Relaxed structures from a DFT study of Tl on Si's site at the extrinsic stacking fault on (111) in SiC (F-43m)

They can include metastable forms and reference structures, such as a clean host or a free molecule. Learned potentials proposed many of the starting structures, and made any amorphous part.

A guest at one site (C120Si119Tl, charge -1), relaxed in r2SCAN:
240
Lattice="9.2414 -5.3355 0 0 10.671 0 0 0 25.1666" pbc="T T T"
C 4.621 -2.668 1.877
C 7.702 -2.668 1.876
C 0.001 0 1.877
C 3.08 0 1.876
C 6.161 0 1.876
C 1.54 2.667 1.876
C 4.621 2.668 1.877
C 7.702 2.668 1.876
C 0.001 5.336 1.877
C 3.081 5.335 1.876
C 6.162 5.335 1.876
C 1.541 8.004 1.876
Si 6.162 -3.557 2.505
Si 1.541 -0.889 2.506
Si 4.621 -0.889 2.504
Si 7.702 -0.89 2.504
Si 0.001 1.778 2.506
Si 3.081 1.778 2.505
Si 6.162 1.779 2.504
Si 1.541 4.446 2.504
Si 4.622 4.446 2.504
Si 7.702 4.446 2.506
Si 0.001 7.114 2.505
Si 3.081 7.114 2.504
C 6.162 -3.557 4.387
C 1.541 -0.889 4.388
C 4.62 -0.888 4.385
C 7.701 -0.891 4.385
C 0.001 1.778 4.388
C 3.081 1.778 4.387
C 6.163 1.779 4.385
C 1.541 4.445 4.385
C 4.622 4.447 4.385
C 7.702 4.446 4.388
C 0.001 7.114 4.387
C 3.08 7.114 4.385
Si 7.703 -4.447 5.02
Si 3.081 -1.778 5.017
Si 6.159 -1.778 5.015
Si 1.54 0.889 5.02
Si 4.623 0.891 5.015
Si 7.702 0.887 5.015
Si 0.001 3.557 5.017
Si 3.083 3.558 5.015
Si 6.162 3.557 5.017
Si 1.54 6.222 5.015
Si 4.62 6.226 5.015
Si 0.001 8.893 5.02
C 7.702 -4.446 6.901
C 3.08 -1.778 6.897
C 6.157 -1.776 6.893
C 1.541 0.889 6.9
C 4.626 0.893 6.893
C 7.703 0.884 6.893
C 0.001 3.556 6.897
C 3.086 3.559 6.893
C 6.162 3.557 6.897
C 1.54 6.219 6.893
C 4.617 6.228 6.893
C 0.001 8.892 6.9
Si 4.619 -2.666 7.532
Si 7.695 -2.664 7.524
Si 0.001 0 7.546
Si 3.088 0.004 7.524
Si 6.162 0 7.529
Si 1.548 2.671 7.524
Si 4.624 2.669 7.532
Si 7.702 2.66 7.524
Si 0.001 5.333 7.532
Si 3.081 5.336 7.529
Si 6.155 5.34 7.524
Si 1.541 7.996 7.524
C 4.62 -2.667 9.415
C 7.688 -2.658 9.394
C 0.001 0 9.435
C 3.097 0.006 9.394
C 6.162 0 9.409
C 1.554 2.678 9.394
C 4.623 2.669 9.415
C 7.7 2.651 9.394
C 0.001 5.334 9.415
C 3.081 5.336 9.409
C 6.146 5.342 9.394
C 1.543 7.987 9.394
Si 6.163 -3.558 10.046
Si 1.575 -0.909 10.03
Si 0.001 1.819 10.03
Si 3.079 1.777 10.046
Si 7.667 4.426 10.03
Si 0.001 7.116 10.046
Si 4.627 -0.889 10.054
Si 7.698 -0.884 10.054
Si 6.159 1.773 10.054
Si 4.616 4.447 10.054
Si 1.544 4.451 10.054
Si 3.083 7.109 10.054
C 6.17 -3.562 11.941
C 1.765 -1.019 11.85
C 4.662 -0.898 11.947
C 7.689 -0.85 11.947
C 6.134 1.748 11.947
C 3.072 1.774 11.941
C 0.001 2.038 11.85
C 7.477 4.317 11.85
C 4.581 4.438 11.947
C 1.554 4.486 11.947
C 0.001 7.124 11.941
C 3.109 7.083 11.947
Si 4.631 -2.673 12.566
Si 7.698 -2.626 12.559
Tl 0.001 0 12.61
Si 3.119 -0.018 12.559
Si 6.161 0 12.574
Si 7.667 2.644 12.559
Si 1.544 2.71 12.559
Si 4.611 2.662 12.566
Si 0.001 5.347 12.566
Si 3.081 5.336 12.574
Si 6.123 5.317 12.559
Si 1.576 7.979 12.559
C 4.623 -2.669 14.463
C 7.703 -2.669 14.464
C 3.079 0 14.464
C 6.161 0 14.468
C 1.54 2.667 14.464
C 4.619 2.667 14.463
C 7.702 2.669 14.464
C 0 5.338 14.463
C 3.081 5.336 14.468
C 6.163 5.335 14.464
C 1.54 8.005 14.464
C 0 0 14.77
Si 7.69 -4.439 15.148
Si 3.079 -1.778 15.093
Si 6.164 -1.779 15.093
Si 1.552 0.896 15.148
Si 4.619 0.887 15.093
Si 7.701 0.892 15.093
Si 0 3.555 15.093
Si 3.078 3.557 15.093
Si 6.163 3.558 15.093
Si 1.542 6.227 15.093
Si 4.623 6.223 15.093
Si 0 8.879 15.148
C 7.676 -4.431 17.039
C 3.078 -1.777 16.997
C 6.159 -1.776 16.994
C 1.566 0.904 17.039
C 4.624 0.89 16.994
C 7.701 0.886 16.994
C 0 3.554 16.997
C 3.083 3.559 16.994
C 6.164 3.559 16.997
C 1.541 6.222 16.994
C 4.618 6.226 16.994
C 0 8.863 17.039
Si 4.619 -2.667 17.614
Si 7.696 -2.661 17.63
Si 0 0 17.612
Si 3.089 0.002 17.63
Si 6.161 0 17.614
Si 1.546 2.674 17.63
Si 4.623 2.669 17.614
Si 7.699 2.66 17.63
Si 0 5.334 17.614
Si 3.081 5.336 17.614
Si 6.153 5.338 17.63
Si 1.543 7.995 17.63
C 4.623 -2.669 19.508
C 7.701 -2.661 19.518
C 0 0 19.511
C 3.086 -0.003 19.518
C 6.161 0 19.508
C 1.541 2.674 19.518
C 4.62 2.667 19.508
C 7.696 2.665 19.518
C 0 5.337 19.508
C 3.081 5.336 19.508
C 6.156 5.332 19.518
C 1.546 8 19.518
Si 6.162 -3.557 20.134
Si 1.541 -0.889 20.133
Si 4.624 -0.891 20.135
Si 7.702 -0.886 20.135
Si 0 1.779 20.133
Si 3.081 1.778 20.134
Si 6.158 1.777 20.135
Si 1.54 4.45 20.135
Si 4.618 4.444 20.135
Si 7.701 4.446 20.133
Si 0 7.114 20.134
Si 3.084 7.113 20.135
C 6.161 -3.557 22.023
C 1.541 -0.889 22.023
C 4.623 -0.891 22.024
C 7.702 -0.887 22.024
C 0 1.779 22.023
C 3.081 1.778 22.023
C 6.159 1.778 22.024
C 1.54 4.449 22.024
C 4.619 4.445 22.024
C 7.701 4.446 22.023
C 0 7.114 22.023
C 3.083 7.113 22.024
Si 7.702 -4.446 22.646
Si 3.082 -1.779 22.646
Si 6.162 -1.779 22.647
Si 1.54 0.889 22.646
Si 4.62 0.888 22.647
Si 7.701 0.89 22.647
Si 0 3.558 22.646
Si 3.08 3.557 22.647
Si 6.161 3.557 22.646
Si 1.541 6.226 22.647
Si 4.622 6.224 22.647
Si 0 8.893 22.646
C 7.702 -4.446 24.533
C 3.081 -1.779 24.533
C 6.162 -1.779 24.534
C 1.541 0.889 24.533
C 4.621 0.889 24.534
C 7.701 0.89 24.534
C 0 3.557 24.533
C 3.08 3.557 24.534
C 6.161 3.557 24.533
C 1.541 6.225 24.534
C 4.622 6.224 24.534
C 0 8.893 24.533
Si 4.622 -2.668 25.159
Si 7.702 -2.668 25.159
Si 0 0 25.159
Si 3.08 0 25.159
Si 6.161 0 25.159
Si 1.54 2.667 25.159
Si 4.621 2.668 25.159
Si 7.702 2.668 25.159
Si 0 5.336 25.159
Si 3.081 5.336 25.159
Si 6.162 5.335 25.159
Si 1.541 8.004 25.159

A guest at one site (C120Si119Tl, charge -1), relaxed in r2SCAN:
240
Lattice="9.2414 -5.3355 0 0 10.671 0 0 0 25.1666" pbc="T T T"
C 4.622 -2.668 1.881
C 7.703 -2.669 1.883
C 0 0 1.883
C 3.081 0 1.883
C 6.162 -0.001 1.881
C 1.541 2.668 1.883
C 4.62 2.667 1.883
C 7.701 2.667 1.881
C 0.001 5.336 1.881
C 3.081 5.336 1.881
C 6.161 5.335 1.881
C 1.541 8.004 1.883
Si 6.162 -3.558 2.508
Si 1.541 -0.889 2.51
Si 4.622 -0.89 2.508
Si 7.702 -0.89 2.508
Si 0.001 1.778 2.51
Si 3.08 1.778 2.51
Si 6.161 1.778 2.508
Si 1.541 4.447 2.508
Si 4.62 4.446 2.508
Si 7.701 4.446 2.508
Si 0 7.115 2.508
Si 3.081 7.115 2.508
C 6.162 -3.558 4.391
C 1.541 -0.889 4.394
C 4.621 -0.89 4.393
C 7.702 -0.89 4.391
C 0.001 1.778 4.394
C 3.08 1.778 4.394
C 6.161 1.778 4.391
C 1.541 4.446 4.393
C 4.62 4.446 4.391
C 7.701 4.446 4.393
C 0.001 7.115 4.391
C 3.081 7.115 4.391
Si 7.702 -4.447 5.022
Si 3.081 -1.779 5.022
Si 6.162 -1.779 5.02
Si 1.541 0.889 5.024
Si 4.621 0.889 5.022
Si 7.702 0.889 5.017
Si 0.001 3.557 5.022
Si 3.081 3.557 5.022
Si 6.16 3.556 5.02
Si 1.541 6.226 5.02
Si 4.621 6.225 5.017
Si 0 8.893 5.022
C 7.701 -4.447 6.904
C 3.081 -1.779 6.904
C 6.162 -1.779 6.902
C 1.541 0.889 6.906
C 4.621 0.889 6.904
C 7.701 0.889 6.896
C 0 3.557 6.904
C 3.081 3.557 6.904
C 6.16 3.556 6.902
C 1.541 6.226 6.902
C 4.621 6.225 6.896
C 0 8.892 6.904
Si 7.702 -2.668 7.535
Si 0 0 7.537
Si 3.081 0 7.537
Si 6.164 0 7.53
Si 9.24 0.002 7.53
Si 1.541 2.668 7.537
Si 4.621 2.667 7.535
Si 7.7 2.665 7.53
Si 3.083 5.338 7.53
Si 6.158 5.336 7.53
Si 1.541 8.004 7.535
Si 4.622 8 7.53
C 7.702 -2.668 9.415
C 3.084 -0.002 9.416
C 6.168 0 9.406
C 9.238 0.005 9.406
C 1.541 2.671 9.416
C 4.62 2.667 9.415
C 7.698 2.662 9.406
C 3.084 5.341 9.406
C 6.155 5.336 9.406
C 9.239 5.334 9.416
C 1.541 8.004 9.415
C 4.624 7.998 9.406
Si 4.634 -0.897 10.038
Si 7.688 4.439 10.038
Si 1.541 4.461 10.037
Si 1.541 -0.889 10.057
Si 7.705 -0.89 10.052
Si 0.001 1.778 10.057
Si 3.081 1.778 10.057
Si 6.159 1.775 10.052
Si 9.24 1.782 10.052
Si 4.617 4.446 10.052
Si 3.083 7.117 10.052
Si 6.163 7.111 10.052
C 1.541 -0.887 11.943
C 4.65 -0.906 11.905
C 7.712 -0.891 11.94
C 0.003 1.777 11.943
C 3.079 1.777 11.943
C 6.155 1.771 11.94
C 9.238 1.788 11.94
C 4.611 4.445 11.94
C 7.673 4.43 11.904
C 1.541 4.479 11.904
C 3.085 7.123 11.94
C 6.168 7.106 11.94
Si 3.116 -0.021 12.55
Si 1.541 2.709 12.55
Si 9.206 5.315 12.55
Si 4.633 -2.671 12.57
Si 7.709 -2.672 12.575
Si 6.17 -0.009 12.57
Si 4.614 2.663 12.575
Si 7.69 2.665 12.57
Si 0.004 5.348 12.57
Si 3.078 5.348 12.57
Si 6.153 5.327 12.57
Si 1.541 8.012 12.575
C 3.305 -0.129 14.364
C 1.541 2.927 14.364
C 9.018 5.206 14.364
C 7.714 -2.675 14.461
C 6.203 -0.013 14.458
C 9.233 0.043 14.458
C 7.669 2.639 14.458
C 4.609 2.661 14.461
C 6.12 5.322 14.458
C 3.09 5.379 14.457
C 1.541 8.017 14.461
C 4.654 7.974 14.457
Si 3.122 -1.799 15.079
Si 6.176 -1.787 15.087
Tl 1.541 0.89 15.1
Si 4.66 0.864 15.079
Si 7.702 0.889 15.089
Si 6.147 3.549 15.087
Si 9.201 3.536 15.079
Si 0.003 3.603 15.079
Si 3.078 3.604 15.079
Si 1.541 6.242 15.087
Si 4.621 6.225 15.089
Si 7.663 6.199 15.079
C 3.086 -1.774 16.987
C 6.165 -1.781 16.988
C 4.62 0.883 16.987
C 7.702 0.89 16.991
C 0.007 3.559 16.987
C 3.075 3.559 16.987
C 6.158 3.555 16.988
C 9.237 3.562 16.987
C 1.541 6.229 16.988
C 4.621 6.225 16.991
C 7.703 6.219 16.987
C 1.541 0.89 17.271
Si 4.623 -2.666 17.611
Si 7.709 -2.672 17.604
Si 6.161 -0.002 17.611
Si 4.614 2.664 17.604
Si 7.7 2.67 17.611
Si 0.003 5.336 17.611
Si 3.079 5.336 17.611
Si 6.162 5.334 17.611
Si 1.541 8.012 17.604
Si 3.089 -0.004 17.666
Si 1.541 2.677 17.666
Si 9.234 5.331 17.666
C 4.626 -2.668 19.508
C 7.705 -2.67 19.503
C 6.164 -0.004 19.508
C 4.618 2.666 19.503
C 7.697 2.667 19.508
C 0.002 5.34 19.508
C 3.079 5.34 19.508
C 6.159 5.332 19.508
C 1.541 8.008 19.503
C 3.104 -0.013 19.552
C 1.541 2.694 19.552
C 9.219 5.323 19.552
Si 6.164 -3.56 20.127
Si 1.541 -0.889 20.143
Si 4.633 -0.896 20.15
Si 7.706 -0.89 20.127
Si 0 1.779 20.143
Si 3.081 1.779 20.143
Si 6.158 1.776 20.127
Si 4.617 4.445 20.127
Si 7.69 4.44 20.15
Si 1.541 4.46 20.15
Si 0 7.118 20.127
Si 3.082 7.118 20.127
C 6.163 -3.558 22.022
C 9.24 -3.556 22.033
C 4.63 -0.894 22.037
C 7.704 -0.89 22.022
C 3.082 1.779 22.033
C 6.159 1.777 22.022
C 4.619 4.445 22.022
C 7.693 4.441 22.037
C 1.541 4.457 22.037
C 0 7.117 22.022
C 3.081 7.117 22.022
C 1.541 9.78 22.033
Si 7.702 0.889 22.643
Si 4.621 6.225 22.643
Si 3.083 -1.778 22.651
Si 6.167 -1.782 22.651
Si 1.541 0.889 22.651
Si 4.623 0.887 22.651
Si 0.002 3.559 22.651
Si 3.08 3.559 22.651
Si 6.156 3.554 22.651
Si 9.239 3.557 22.651
Si 1.541 6.231 22.651
Si 7.7 6.223 22.651
C 7.701 -4.447 24.539
C 3.082 -1.779 24.539
C 6.165 -1.781 24.539
C 1.541 0.889 24.54
C 4.622 0.888 24.539
C 7.702 0.889 24.534
C 0.001 3.558 24.539
C 3.081 3.558 24.539
C 6.158 3.555 24.539
C 1.541 6.229 24.539
C 4.621 6.225 24.534
C -0.001 8.892 24.539
Si 4.623 -2.668 25.161
Si 7.703 -2.669 25.164
Si 0 0 25.163
Si 3.081 0 25.163
Si 6.163 -0.001 25.161
Si 1.541 2.668 25.163
Si 4.62 2.667 25.164
Si 7.7 2.667 25.161
Si 0.001 5.337 25.161
Si 3.081 5.337 25.161
Si 6.16 5.334 25.161
Si 1.541 8.005 25.164

A guest at one site (C120Si119Tl, charge -1), relaxed in r2SCAN:
240
Lattice="9.2414 -5.3355 0 0 10.671 0 0 0 25.1666" pbc="T T T"
C 7.7 -2.668 1.874
C 0.003 0.001 1.869
C 3.08 0 1.873
C 6.158 0.001 1.869
C 1.541 2.667 1.873
C 4.62 2.667 1.873
C 7.702 2.668 1.874
C -0.001 5.335 1.874
C 3.08 5.332 1.869
C 6.162 5.335 1.874
C 1.54 8.002 1.874
C 4.621 8.002 1.874
Si 6.161 -3.558 2.507
Si 1.54 -0.889 2.503
Si 4.62 -0.889 2.503
Si 7.696 -0.887 2.5
Si 0.001 1.778 2.503
Si 3.08 1.778 2.506
Si 6.16 1.778 2.503
Si 1.54 4.445 2.503
Si 4.62 4.445 2.503
Si 7.706 4.448 2.5
Si 0 7.113 2.507
Si 3.08 7.108 2.5
C 6.161 -3.558 4.39
C 1.542 -0.89 4.383
C 4.618 -0.89 4.383
C 7.691 -0.884 4.376
C 0.001 1.78 4.383
C 3.08 1.778 4.387
C 6.16 1.78 4.383
C 1.539 4.444 4.383
C 4.622 4.444 4.383
C 7.711 4.452 4.376
C 0 7.113 4.39
C 3.08 7.101 4.376
Si 7.706 -4.444 5.02
Si 6.156 -1.777 5.02
Si 9.228 -1.772 5.003
Si 1.541 0.889 5.022
Si 4.62 0.889 5.022
Si 7.697 0.892 5.02
Si 3.08 3.555 5.022
Si 6.174 3.564 5.003
Si 1.54 6.219 5.02
Si 4.621 6.219 5.02
Si 0.005 8.894 5.02
Si 3.08 8.877 5.003
C 7.708 -4.44 6.902
C 6.152 -1.776 6.902
C 9.214 -1.763 6.865
C 1.543 0.89 6.903
C 4.618 0.89 6.903
C 7.694 0.895 6.902
C 3.08 3.554 6.903
C 6.188 3.572 6.865
C 1.538 6.215 6.902
C 4.623 6.215 6.902
C 0.009 8.895 6.902
C 3.08 8.86 6.865
Si 7.693 -2.66 7.533
Si 0.008 0.004 7.539
Si 3.08 -0.041 7.512
Si 6.153 0.004 7.539
Si 9.23 0.002 7.533
Si 1.505 2.688 7.512
Si 4.656 2.688 7.512
Si 7.71 2.676 7.533
Si 3.081 5.326 7.539
Si 6.173 5.338 7.533
Si 1.544 7.991 7.533
Si 4.617 7.991 7.533
C 3.081 -0.261 9.327
C 1.315 2.797 9.326
C 4.846 2.797 9.327
C 7.659 -2.655 9.421
C 0.013 0.007 9.425
C 6.149 0.007 9.425
C 9.209 0.029 9.421
C 7.743 2.681 9.421
C 3.081 5.321 9.425
C 6.194 5.364 9.421
C 1.531 7.96 9.421
C 4.63 7.96 9.421
Si 9.202 -3.532 10.042
Si 4.618 -0.936 10.042
Si 6.2 1.803 10.042
Si 1.499 4.467 10.042
Si 4.662 4.467 10.042
Si 1.543 9.735 10.042
Si 6.161 -3.558 10.052
Si 7.687 -0.881 10.05
Tl 3.08 1.778 10.057
Si 7.716 4.454 10.05
Si 0 7.114 10.052
Si 3.081 7.097 10.05
C 6.161 -3.558 11.954
C 1.547 -0.892 11.95
C 4.615 -0.892 11.95
C 7.698 -0.888 11.951
C 0.002 1.784 11.95
C 6.16 1.784 11.95
C 1.536 4.441 11.95
C 4.626 4.441 11.95
C 7.705 4.448 11.951
C 0 7.113 11.954
C 3.081 7.109 11.951
C 3.081 1.778 12.23
Si 7.702 -2.666 12.574
Si 0.007 0.003 12.567
Si 3.081 -0.009 12.627
Si 6.154 0.003 12.567
Si 9.24 -0.002 12.574
Si 1.533 2.672 12.627
Si 4.629 2.672 12.627
Si 7.701 2.669 12.574
Si 3.081 5.327 12.567
Si 6.163 5.333 12.574
Si 1.542 8.002 12.574
Si 4.619 8.002 12.574
C 7.699 -2.665 14.47
C 0.003 0.001 14.466
C 3.081 -0.026 14.513
C 6.158 0.001 14.466
C 9.237 0 14.47
C 1.518 2.68 14.513
C 4.643 2.68 14.513
C 7.704 2.671 14.47
C 3.081 5.331 14.466
C 6.166 5.336 14.47
C 1.542 7.999 14.47
C 4.619 7.999 14.47
Si 7.704 -4.444 15.094
Si 6.157 -1.779 15.094
Si 9.23 -1.773 15.116
Si 1.54 0.888 15.109
Si 4.621 0.888 15.109
Si 7.699 0.892 15.094
Si 3.081 3.557 15.109
Si 6.172 3.563 15.116
Si 1.539 6.221 15.094
Si 4.622 6.221 15.094
Si 0.004 8.892 15.094
Si 3.081 8.879 15.116
C 7.703 -4.445 16.994
C 6.158 -1.779 16.994
C 9.233 -1.774 17.008
C 1.539 0.888 17.004
C 4.622 0.888 17.004
C 7.7 0.891 16.994
C 3.081 3.558 17.004
C 6.169 3.561 17.008
C 1.539 6.222 16.994
C 4.622 6.222 16.994
C 0.003 8.892 16.994
C 3.081 8.882 17.008
Si 7.698 -2.667 17.62
Si 0 -0.001 17.618
Si 3.081 -0.004 17.619
Si 6.161 -0.001 17.618
Si 9.239 0.002 17.62
Si 1.538 2.669 17.619
Si 4.624 2.669 17.619
Si 7.705 2.668 17.62
Si 3.081 5.335 17.618
Si 6.164 5.337 17.62
Si 1.54 7.999 17.62
Si 4.622 7.999 17.62
C 7.699 -2.669 19.508
C 3.081 -0.002 19.508
C 6.162 -0.001 19.507
C 1.539 2.667 19.508
C 4.622 2.667 19.508
C 7.703 2.666 19.508
C 0 5.337 19.508
C 3.081 5.336 19.507
C 6.161 5.337 19.508
C 1.539 8.001 19.508
C 4.622 8.001 19.508
C -0.001 10.67 19.507
Si 6.161 -3.558 20.134
Si 4.621 -0.891 20.131
Si 7.701 -0.89 20.132
Si -0.001 1.778 20.131
Si 3.081 1.778 20.13
Si 6.162 1.778 20.131
Si 1.54 4.446 20.131
Si 4.621 4.446 20.131
Si 7.701 4.445 20.132
Si 0 7.113 20.134
Si 3.081 7.113 20.132
Si 1.54 9.78 20.131
C 6.161 -3.558 22.02
C 4.621 -0.89 22.018
C 7.701 -0.89 22.019
C 0 1.778 22.018
C 3.08 1.778 22.017
C 6.161 1.778 22.018
C 1.54 4.446 22.018
C 4.621 4.446 22.018
C 7.701 4.445 22.019
C 0 7.113 22.02
C 3.08 7.113 22.019
C 1.54 9.781 22.018
Si 7.701 -4.447 22.645
Si 3.08 -1.779 22.645
Si 6.161 -1.779 22.645
Si 1.541 0.889 22.643
Si 4.62 0.889 22.643
Si 7.701 0.888 22.645
Si 0 3.556 22.645
Si 3.08 3.556 22.643
Si 6.161 3.556 22.645
Si 1.54 6.224 22.645
Si 4.621 6.224 22.645
Si 0 8.892 22.645
C 7.701 -4.447 24.529
C 3.08 -1.779 24.53
C 6.161 -1.779 24.529
C 1.541 0.889 24.527
C 4.62 0.889 24.527
C 7.701 0.889 24.529
C 0 3.556 24.53
C 3.08 3.555 24.527
C 6.161 3.556 24.53
C 1.54 6.224 24.529
C 4.621 6.224 24.529
C 0 8.892 24.529
Si 4.621 -2.669 25.158
Si 7.701 -2.669 25.158
Si 0.001 0 25.156
Si 3.08 0 25.157
Si 6.16 0 25.156
Si 1.541 2.667 25.157
Si 4.62 2.667 25.157
Si 7.701 2.667 25.158
Si 0 5.335 25.158
Si 3.08 5.333 25.156
Si 6.161 5.335 25.158
Si 1.54 8.002 25.158

A guest at one site (C120Si119Tl, charge -1), relaxed in r2SCAN:
240
Lattice="9.2414 -5.3355 0 0 10.671 0 0 0 25.1666" pbc="T T T"
Si 4.626 -2.671 0.001
Si 7.702 -2.666 0
Si 0 0 0
Si 3.082 -0.002 0
Si 1.539 2.67 0
Si 4.615 2.664 0.001
Si 7.699 2.667 0
Si 0 5.342 0.001
Si 6.159 5.333 0
Si 1.543 8.003 0
C 4.624 -2.67 1.889
C 7.701 -2.667 1.889
C 0 0 1.889
C 3.081 -0.001 1.889
C 6.161 0 1.884
C 1.54 2.669 1.889
C 4.617 2.665 1.889
C 7.7 2.667 1.889
C 0 5.34 1.889
C 3.08 5.335 1.884
C 6.16 5.335 1.889
C 1.541 8.003 1.889
Si 6.162 -3.558 2.513
Si 1.541 -0.89 2.511
Si 4.622 -0.89 2.51
Si 7.701 -0.888 2.51
Si 0 1.779 2.511
Si 3.079 1.777 2.513
Si 6.159 1.778 2.51
Si 1.54 4.448 2.51
Si 4.619 4.445 2.51
Si 7.701 4.446 2.511
Si 0 7.116 2.513
Si 3.082 7.113 2.51
C 6.162 -3.558 4.398
C 1.54 -0.889 4.398
C 4.621 -0.89 4.397
C 7.701 -0.889 4.397
C 0 1.778 4.398
C 3.079 1.778 4.398
C 6.16 1.778 4.396
C 1.54 4.447 4.397
C 4.62 4.446 4.397
C 7.701 4.446 4.398
C 0 7.115 4.398
C 3.081 7.114 4.397
Si 7.701 -4.447 5.024
Si 3.081 -1.779 5.023
Si 6.162 -1.779 5.023
Si 1.54 0.889 5.024
Si 4.62 0.889 5.023
Si 7.701 0.89 5.023
Si 0 3.557 5.023
Si 3.08 3.557 5.023
Si 6.16 3.557 5.023
Si 1.54 6.225 5.023
Si 4.621 6.224 5.023
Si 0 8.893 5.024
C 7.701 -4.446 6.908
C 3.081 -1.779 6.907
C 6.161 -1.779 6.906
C 1.54 0.889 6.908
C 4.62 0.889 6.906
C 7.701 0.89 6.906
C 0 3.557 6.907
C 3.08 3.557 6.906
C 6.16 3.557 6.907
C 1.54 6.225 6.906
C 4.621 6.224 6.906
C 0 8.893 6.908
Si 4.621 -2.668 7.533
Si 7.701 -2.668 7.536
Si 0 0 7.537
Si 3.08 0 7.536
Si 6.161 0 7.533
Si 1.54 2.668 7.536
Si 4.62 2.667 7.533
Si 7.701 2.668 7.536
Si 0 5.336 7.533
Si 3.08 5.335 7.533
Si 6.161 5.335 7.536
Si 1.54 8.004 7.536
C 4.622 -2.668 9.413
C 7.701 -2.667 9.417
C 0 0 9.417
C 3.08 -0.001 9.417
C 6.161 0 9.412
C 1.54 2.668 9.417
C 4.619 2.667 9.413
C 7.7 2.668 9.417
C 0 5.337 9.413
C 3.08 5.335 9.412
C 6.161 5.335 9.417
C 1.541 8.003 9.417
Si 4.622 -0.891 10.049
Si 7.701 -0.887 10.049
Si 6.158 1.778 10.049
Si 1.539 4.449 10.049
Si 4.618 4.444 10.049
Si 3.083 7.113 10.049
Si 6.161 -3.557 10.051
Si 1.539 -0.889 10.054
Si 0 1.778 10.054
Si 3.08 1.779 10.051
Si 7.702 4.447 10.054
Si 0 7.114 10.051
C 6.161 -3.558 11.936
C 1.54 -0.889 11.94
C 4.625 -0.893 11.932
C 7.702 -0.883 11.932
C 0 1.779 11.94
C 3.079 1.778 11.936
C 6.155 1.776 11.932
C 4.616 4.442 11.932
C 7.701 4.446 11.94
C 1.539 4.452 11.932
C 0 7.115 11.936
C 3.086 7.112 11.932
Si 4.623 -2.669 12.57
Si 7.701 -2.66 12.562
Si 0 0 12.585
Si 3.087 -0.004 12.562
Si 6.161 0 12.567
Si 1.54 2.675 12.562
Si 4.618 2.666 12.57
Si 7.694 2.664 12.562
Si 0 5.339 12.57
Si 3.08 5.335 12.567
Si 6.154 5.331 12.562
Si 1.547 8 12.562
C 7.699 -2.651 14.43
C 3.096 -0.007 14.43
C 6.161 0 14.446
C 1.542 2.684 14.43
C 7.688 2.657 14.43
C 3.08 5.335 14.446
C 6.145 5.329 14.43
C 1.553 7.993 14.43
C 4.622 -2.669 14.452
C 0 0 14.472
C 4.619 2.667 14.452
C 0 5.337 14.452
Si 7.666 -4.427 15.068
Si 3.078 -1.778 15.083
Si 6.159 -1.773 15.091
Si 1.574 0.909 15.068
Si 4.626 0.888 15.091
Si 7.697 0.884 15.091
Si 0 3.555 15.083
Si 3.082 3.562 15.091
Si 6.163 3.558 15.083
Si 1.544 6.22 15.091
Si 4.615 6.224 15.091
Si 0 8.853 15.068
C 7.477 -4.317 16.887
C 1.764 1.018 16.887
C 0 8.634 16.887
C 3.072 -1.774 16.977
C 6.133 -1.748 16.984
C 7.688 0.85 16.984
C 4.661 0.897 16.984
C 0 3.547 16.977
C 3.108 3.588 16.984
C 6.169 3.562 16.977
C 1.553 6.185 16.984
C 4.58 6.233 16.984
Si 4.611 -2.662 17.603
Si 7.667 -2.644 17.596
Si 3.118 0.017 17.596
Si 6.161 0 17.612
Si 7.698 2.626 17.596
Si 1.574 2.691 17.596
Si 4.63 2.673 17.603
Si 0 5.324 17.603
Si 3.08 5.335 17.612
Si 6.123 5.353 17.596
Si 1.544 7.962 17.596
Tl 0 0 17.652
C 4.619 -2.667 19.5
C 7.702 -2.669 19.502
C 3.079 -0.001 19.502
C 6.161 0 19.508
C 1.539 2.666 19.502
C 4.622 2.668 19.5
C 7.701 2.669 19.502
C 0 5.334 19.5
C 3.08 5.335 19.508
C 6.162 5.335 19.502
C 1.54 8.005 19.502
C 0 0 19.81
Si 6.163 -3.558 20.123
Si 4.618 -0.889 20.127
Si 7.702 -0.892 20.127
Si 3.078 1.777 20.123
Si 6.162 1.78 20.127
Si 1.539 4.444 20.127
Si 4.623 4.446 20.127
Si 0 7.116 20.123
Si 3.079 7.115 20.127
Si 1.551 -0.896 20.183
Si 0 1.79 20.183
Si 7.691 4.44 20.183
C 6.163 -3.558 22.021
C 4.623 -0.893 22.024
C 7.703 -0.886 22.024
C 3.079 1.777 22.021
C 6.157 1.778 22.024
C 1.538 4.45 22.024
C 4.618 4.443 22.024
C 0 7.116 22.021
C 3.084 7.113 22.024
C 1.565 -0.904 22.07
C 0 1.806 22.07
C 7.677 4.432 22.07
Si 6.164 -1.779 22.644
Si 4.618 0.886 22.644
Si 7.7 0.892 22.644
Si 3.077 3.556 22.644
Si 1.541 6.228 22.644
Si 4.623 6.222 22.644
Si 7.7 -4.446 22.658
Si 3.092 -1.786 22.667
Si 1.541 0.889 22.658
Si 6.149 3.55 22.667
Si 0 3.571 22.667
Si 0 8.891 22.658
C 7.699 -4.446 24.549
C 6.163 -1.779 24.538
C 1.542 0.89 24.549
C 4.619 0.887 24.538
C 7.701 0.891 24.538
C 3.078 3.556 24.538
C 1.541 6.227 24.538
C 4.622 6.223 24.538
C 0 8.89 24.549
C 3.09 -1.784 24.554
C 0 3.568 24.554
C 6.151 3.551 24.554
Si 6.161 0 25.16
Si 3.08 5.335 25.16
